Relaxed structures: P-6m2 GaSe(0001) on R-3m Al4C3(0001)

3 cells of GaSe(0001) on 4 of Al4C3(0001), with [1-100] along [1-210]; the film is strained by +2.3% and +2.3% in the plane and −1.3% along its normal. The learned potential PET-MAD placed the film on the substrate, for up to three pairs of terminations. DFT then relaxed up to 6 Å on each side of the interface, with the rest of the substrate held and the rest of the film rigid, and the same atoms of each slab alone.

The interface (48 Al, 36 C, 24 Ga and 24 Se atoms), relaxed in r2SCAN+rVV10:
132
Lattice="6.6608 0 0 -3.3304 5.7685 0 0 0 69.12" pbc="T T F"
Al -0.002 1.918 7.28
Al 3.329 1.918 7.28
Al -1.667 4.802 7.28
Al 1.663 4.802 7.28
C 1.663 2.879 7.517
C 4.994 2.879 7.517
C -0.002 5.763 7.517
C 3.329 5.763 7.517
Al -1.663 2.881 9.459
Al 1.667 2.881 9.459
Al -3.329 5.765 9.459
Al 0.002 5.765 9.459
C 0 1.919 10.466
C 3.33 1.919 10.466
C -1.665 4.804 10.466
C 1.665 4.804 10.466
Al 1.667 0.957 11.447
Al 4.997 0.957 11.447
Al 0.001 3.841 11.447
Al 3.332 3.841 11.447
C 1.665 0.961 13.356
C 4.996 0.961 13.356
C 0 3.846 13.356
C 3.33 3.846 13.356
Al 0 1.923 13.694
Al 3.33 1.923 13.694
Al -1.665 4.807 13.694
Al 1.665 4.807 13.694
Al 1.665 0.961 15.512
Al 4.996 0.961 15.512
Al 0 3.846 15.512
Al 3.33 3.846 15.512
C 0 1.923 15.849
C 3.33 1.923 15.849
C -1.665 4.807 15.849
C 1.665 4.807 15.849
Al 0 1.923 17.761
Al 3.33 1.923 17.761
Al -1.665 4.807 17.761
Al 1.665 4.807 17.761
C 1.665 0.961 18.752
C 4.996 0.961 18.752
C 0 3.846 18.752
C 3.33 3.846 18.752
Al 0 0 19.744
Al 3.33 0 19.744
Al -1.665 2.884 19.744
Al 1.665 2.884 19.744
C 0 0 21.656
C 3.33 0 21.656
C -1.665 2.884 21.656
C 1.665 2.884 21.656
Al 1.665 0.961 21.993
Al 4.996 0.961 21.993
Al 0 3.846 21.993
Al 3.33 3.846 21.993
Al 0 0 23.811
Al 3.33 0 23.811
Al -1.665 2.884 23.811
Al 1.665 2.884 23.811
C 1.665 0.961 24.149
C 4.996 0.961 24.149
C 0 3.846 24.149
C 3.33 3.846 24.149
Al 1.667 0.961 26.061
Al 4.994 0.961 26.061
Al 0 3.848 26.061
Al 3.33 3.846 26.063
C 3.33 0.001 27.048
C -1.666 2.886 27.051
C 1.667 2.886 27.051
C 3.33 5.768 27.051
Al 0.001 1.924 28.037
Al 3.331 1.916 28.056
Al -1.659 4.811 28.056
Al 1.658 4.812 28.056
C 0.001 1.924 29.967
C 3.33 1.922 29.995
C -1.663 4.808 29.995
C 1.662 4.811 29.995
Al 0 0.002 30.207
Al -1.664 2.884 30.207
Al 1.665 2.886 30.207
Al 3.329 0.002 30.268
Se 3.259 0.017 33.462
Se -0.074 1.939 33.503
Se 3.26 3.864 33.467
Ga 5.477 0.008 34.598
Ga 2.156 1.945 34.597
Ga -1.187 3.867 34.599
Ga 5.476 0.015 37.032
Ga 2.151 1.938 37.032
Ga -1.182 3.867 37.033
Se 3.258 0.017 38.148
Se -0.072 1.94 38.148
Se 3.258 3.863 38.148
Se 5.486 0.023 41.38
Se 2.155 1.946 41.38
Se -1.175 3.869 41.38
Ga 1.045 0.023 42.499
Ga 4.375 1.946 42.499
Ga 1.045 3.869 42.499
Ga 1.044 0.02 44.933
Ga 4.374 1.943 44.933
Ga 1.044 3.865 44.933
Se 5.484 0.02 46.053
Se 2.154 1.943 46.053
Se -1.176 3.866 46.053
Se 3.26 0.018 49.288
Se -0.071 1.941 49.288
Se 3.26 3.864 49.288
Ga 5.48 0.019 50.41
Ga 2.149 1.942 50.41
Ga -1.181 3.865 50.41
Ga 5.479 0.017 52.845
Ga 2.148 1.94 52.845
Ga -1.182 3.862 52.845
Se 3.258 0.017 53.968
Se -0.072 1.94 53.968
Se 3.258 3.863 53.968
Se 5.486 0.023 57.2
Se 2.155 1.946 57.2
Se -1.175 3.869 57.2
Ga 1.046 0.023 58.322
Ga 4.376 1.946 58.322
Ga 1.046 3.868 58.322
Ga 1.044 0.019 60.766
Ga 4.374 1.942 60.766
Ga 1.044 3.864 60.766
Se 5.486 0.019 61.89
Se 2.155 1.942 61.89
Se -1.175 3.865 61.89

The strained slab of P-6m2 GaSe(0001) alone (24 Ga and 24 Se atoms), relaxed in r2SCAN+rVV10:
48
Lattice="6.6608 0 0 -3.3304 5.7685 0 0 0 43.2" pbc="T T F"
Se 3.262 0.015 7.383
Se -0.069 1.938 7.383
Se 3.262 3.861 7.383
Ga 5.481 0.014 8.508
Ga 2.15 1.937 8.508
Ga -1.18 3.86 8.508
Ga 5.483 0.018 10.952
Ga 2.152 1.941 10.952
Ga -1.178 3.863 10.952
Se 3.262 0.018 12.074
Se -0.068 1.941 12.074
Se 3.262 3.864 12.074
Se 5.489 0.024 15.306
Se 2.159 1.947 15.306
Se -1.172 3.87 15.306
Ga 1.048 0.024 16.426
Ga 4.379 1.947 16.426
Ga 1.048 3.87 16.426
Ga 1.048 0.021 18.86
Ga 4.378 1.944 18.86
Ga 1.048 3.867 18.86
Se 5.488 0.022 19.98
Se 2.158 1.944 19.98
Se -1.173 3.867 19.98
Se 3.263 0.02 23.215
Se -0.067 1.943 23.215
Se 3.263 3.865 23.215
Ga 5.483 0.02 24.337
Ga 2.153 1.943 24.337
Ga -1.177 3.866 24.337
Ga 5.483 0.018 26.772
Ga 2.152 1.941 26.772
Ga -1.178 3.864 26.772
Se 3.262 0.018 27.895
Se -0.068 1.941 27.895
Se 3.262 3.864 27.895
Se 5.489 0.024 31.127
Se 2.159 1.947 31.127
Se -1.172 3.87 31.127
Ga 1.049 0.024 32.249
Ga 4.38 1.947 32.249
Ga 1.049 3.87 32.249
Ga 1.048 0.02 34.693
Ga 4.378 1.943 34.693
Ga 1.048 3.866 34.693
Se 5.489 0.021 35.817
Se 2.159 1.944 35.817
Se -1.171 3.866 35.817

The interface (48 Al, 36 C, 24 Ga and 24 Se atoms), relaxed in r2SCAN+rVV10:
132
Lattice="6.6608 0 0 -3.3304 5.7685 0 0 0 69.12" pbc="T T F"
Al -0.002 1.918 7.258
Al 3.329 1.918 7.258
Al -1.667 4.802 7.258
Al 1.663 4.802 7.258
C 1.663 2.879 7.495
C 4.994 2.879 7.495
C -0.002 5.763 7.495
C 3.329 5.763 7.495
Al -1.663 2.881 9.436
Al 1.667 2.881 9.436
Al -3.329 5.765 9.436
Al 0.002 5.765 9.436
C 0 1.919 10.443
C 3.33 1.919 10.443
C -1.665 4.804 10.443
C 1.665 4.804 10.443
Al 1.667 0.957 11.424
Al 4.997 0.957 11.424
Al 0.001 3.841 11.424
Al 3.332 3.841 11.424
C 1.665 0.961 13.334
C 4.996 0.961 13.334
C 0 3.846 13.334
C 3.33 3.846 13.334
Al 0 1.923 13.671
Al 3.33 1.923 13.671
Al -1.665 4.807 13.671
Al 1.665 4.807 13.671
Al 1.665 0.961 15.489
Al 4.996 0.961 15.489
Al 0 3.846 15.489
Al 3.33 3.846 15.489
C 0 1.923 15.827
C 3.33 1.923 15.827
C -1.665 4.807 15.827
C 1.665 4.807 15.827
Al 0 1.923 17.739
Al 3.33 1.923 17.739
Al -1.665 4.807 17.739
Al 1.665 4.807 17.739
C 1.665 0.961 18.73
C 4.996 0.961 18.73
C 0 3.846 18.73
C 3.33 3.846 18.73
Al 0 0 19.721
Al 3.33 0 19.721
Al -1.665 2.884 19.721
Al 1.665 2.884 19.721
C 0 0 21.633
C 3.33 0 21.633
C -1.665 2.884 21.633
C 1.665 2.884 21.633
Al 1.665 0.961 21.97
Al 4.996 0.961 21.97
Al 0 3.846 21.97
Al 3.33 3.846 21.97
Al 0 0 23.789
Al 3.33 0 23.789
Al -1.665 2.884 23.789
Al 1.665 2.884 23.789
C 1.665 0.961 24.126
C 4.996 0.961 24.126
C 0 3.846 24.126
C 3.33 3.846 24.126
Al 1.668 0.961 26.038
Al 4.995 0.963 26.037
Al -0.001 3.847 26.037
Al 3.33 3.848 26.039
C 3.329 0.003 27.027
C -1.664 2.885 27.028
C 1.667 2.887 27.028
C 3.33 5.767 27.028
Al 0.003 1.92 28.019
Al 3.334 1.925 28.031
Al -1.662 4.807 28.033
Al 1.656 4.814 28.028
C 0.008 1.917 29.952
C 3.335 1.931 29.97
C -1.664 4.805 29.973
C 1.656 4.814 29.965
Al 3.325 0.009 30.221
Al -1.655 2.882 30.197
Al 1.666 2.889 30.181
Al 3.329 5.764 30.188
Se 2.877 0.435 33.454
Se -0.47 2.382 33.47
Se 2.888 4.3 33.455
Ga 5.094 0.445 34.577
Ga 1.769 2.375 34.566
Ga -1.569 4.296 34.596
Ga 5.096 0.449 37.011
Ga 1.767 2.371 37.008
Ga -1.565 4.298 37.021
Se 2.876 0.45 38.129
Se -0.454 2.372 38.129
Se 2.876 4.295 38.129
Se 0.651 0.448 41.364
Se 3.982 2.37 41.364
Se 0.651 4.293 41.364
Ga 2.871 0.448 42.485
Ga -0.459 2.371 42.485
Ga 2.871 4.294 42.485
Ga 2.871 0.446 44.921
Ga -0.46 2.369 44.921
Ga 2.871 4.292 44.921
Se 0.65 0.446 46.044
Se 3.98 2.369 46.044
Se 0.65 4.292 46.044
Se 2.877 0.452 49.276
Se -0.453 2.375 49.276
Se 2.877 4.298 49.276
Ga 5.097 0.452 50.395
Ga 1.767 2.375 50.395
Ga -1.563 4.298 50.395
Ga 5.097 0.449 52.83
Ga 1.766 2.372 52.83
Ga -1.564 4.295 52.83
Se 2.876 0.45 53.949
Se -0.454 2.372 53.949
Se 2.876 4.295 53.949
Se 0.651 0.448 57.184
Se 3.982 2.37 57.184
Se 0.651 4.293 57.184
Ga 2.873 0.447 58.306
Ga -0.458 2.37 58.306
Ga 2.873 4.293 58.306
Ga 2.87 0.444 60.75
Ga -0.46 2.367 60.75
Ga 2.87 4.289 60.75
Se 0.651 0.445 61.874
Se 3.981 2.367 61.874
Se 0.651 4.29 61.874

The strained slab of P-6m2 GaSe(0001) alone (24 Ga and 24 Se atoms), relaxed in r2SCAN+rVV10:
48
Lattice="6.6608 0 0 -3.3304 5.7685 0 0 0 43.2" pbc="T T F"
Se 2.88 0.447 7.382
Se -0.45 2.37 7.382
Se 2.88 4.292 7.382
Ga 5.099 0.446 8.506
Ga 1.769 2.369 8.506
Ga -1.562 4.292 8.506
Ga 5.1 0.45 10.949
Ga 1.77 2.373 10.949
Ga -1.56 4.295 10.949
Se 2.88 0.45 12.072
Se -0.451 2.373 12.072
Se 2.88 4.296 12.072
Se 0.655 0.449 15.307
Se 3.985 2.371 15.307
Se 0.655 4.294 15.307
Ga 2.875 0.449 16.428
Ga -0.456 2.372 16.428
Ga 2.875 4.294 16.428
Ga 2.874 0.447 18.864
Ga -0.456 2.369 18.864
Ga 2.874 4.292 18.864
Se 0.653 0.447 19.987
Se 3.984 2.37 19.987
Se 0.653 4.293 19.987
Se 2.881 0.453 23.219
Se -0.45 2.376 23.219
Se 2.881 4.298 23.219
Ga 5.101 0.453 24.338
Ga 1.77 2.376 24.338
Ga -1.56 4.298 24.338
Ga 5.1 0.45 26.773
Ga 1.77 2.373 26.773
Ga -1.561 4.295 26.773
Se 2.88 0.45 27.893
Se -0.451 2.373 27.893
Se 2.88 4.296 27.893
Se 0.655 0.449 31.128
Se 3.985 2.371 31.128
Se 0.655 4.294 31.128
Ga 2.876 0.448 32.249
Ga -0.454 2.371 32.249
Ga 2.876 4.294 32.249
Ga 2.874 0.445 34.693
Ga -0.457 2.367 34.693
Ga 2.874 4.29 34.693
Se 0.654 0.445 35.818
Se 3.985 2.368 35.818
Se 0.654 4.291 35.818
